Relaxed crystal structures

CaYTe2 (Fd-3m), relaxed in r2SCAN:
{"group": "Fd-3m", "origin": 2, "cell": {"a": 12.502}, "sites": [["Ca", "16c", 0, 0, 0], ["Y", "16d", 0.5, 0.5, 0.5], ["Te", "32e", 0.2514, 0.2514, 0.2514]]}

Rb3Te (Pnma), relaxed in r2SCAN:
{"group": "Pnma", "cell": {"a": 9.759, "b": 11.456, "c": 8.06}, "sites": [["Te", "4c", 0.3864, 0.25, 0.0365], ["Rb", "4c", 0.5375, 0.25, 0.6159], ["Rb", "8d", 0.169, 0.0596, 0.3305]]}

SrPr3Te4 (Pm-3m), relaxed in r2SCAN:
{"group": "Pm-3m", "cell": {"a": 6.464}, "sites": [["Sr", "1a", 0, 0, 0], ["Pr", "3c", 0, 0.5, 0.5], ["Te", "1b", 0.5, 0.5, 0.5], ["Te", "3d", 0.5, 0, 0]]}

SrLa3Te4 (Pm-3m), relaxed in r2SCAN:
{"group": "Pm-3m", "cell": {"a": 6.53}, "sites": [["Sr", "1a", 0, 0, 0], ["La", "3c", 0, 0.5, 0.5], ["Te", "1b", 0.5, 0.5, 0.5], ["Te", "3d", 0.5, 0, 0]]}

SrLa3Te4 (Pm-3m), relaxed in PBEsol:
{"group": "Pm-3m", "cell": {"a": 6.424}, "sites": [["Sr", "1a", 0, 0, 0], ["La", "3c", 0, 0.5, 0.5], ["Te", "1b", 0.5, 0.5, 0.5], ["Te", "3d", 0.5, 0, 0]]}

CaLaNd2Te4 (P4/mmm), relaxed in r2SCAN:
{"group": "P4/mmm", "cell": {"a": 6.401, "c": 6.396}, "sites": [["Ca", "1a", 0, 0, 0], ["La", "1c", 0.5, 0.5, 0], ["Nd", "2e", 0, 0.5, 0.5], ["Te", "1d", 0.5, 0.5, 0.5], ["Te", "1b", 0, 0, 0.5], ["Te", "2f", 0, 0.5, 0]]}

CaNd3Te4 (I4/mmm), relaxed in r2SCAN:
{"group": "I4/mmm", "cell": {"a": 6.358, "c": 12.711}, "sites": [["Ca", "2a", 0, 0, 0], ["Nd", "2b", 0, 0, 0.5], ["Nd", "4d", 0, 0.5, 0.25], ["Te", "4c", 0, 0.5, 0], ["Te", "4e", 0, 0, 0.2451]]}

CaNd3Te4 (R-3m), relaxed in r2SCAN:
{"group": "R-3m", "cell": {"a": 4.496, "c": 44.103}, "sites": [["Ca", "3a", 0, 0, 0], ["Nd", "3b", 0, 0, 0.5], ["Nd", "6c", 0, 0, 0.2483], ["Te", "6c", 0, 0, 0.1254], ["Te", "6c", 0, 0, 0.3745]]}

CaNd3Te4 (R-3m), relaxed in r2SCAN:
{"group": "R-3m", "cell": {"a": 4.44, "c": 45.631}, "sites": [["Ca", "3a", 0, 0, 0], ["Nd", "3b", 0, 0, 0.5], ["Nd", "6c", 0, 0, 0.4153], ["Te", "6c", 0, 0, 0.1243], ["Te", "6c", 0, 0, 0.2932]]}

CaNd3Te4 (Cmmm), relaxed in r2SCAN:
{"group": "Cmmm", "cell": {"a": 12.695, "b": 9.031, "c": 4.478}, "sites": [["Ca", "2a", 0, 0, 0], ["Nd", "2b", 0.5, 0, 0], ["Nd", "4f", 0.25, 0.25, 0.5], ["Te", "4g", 0.2474, 0, 0], ["Te", "4j", 0, 0.2456, 0.5]]}
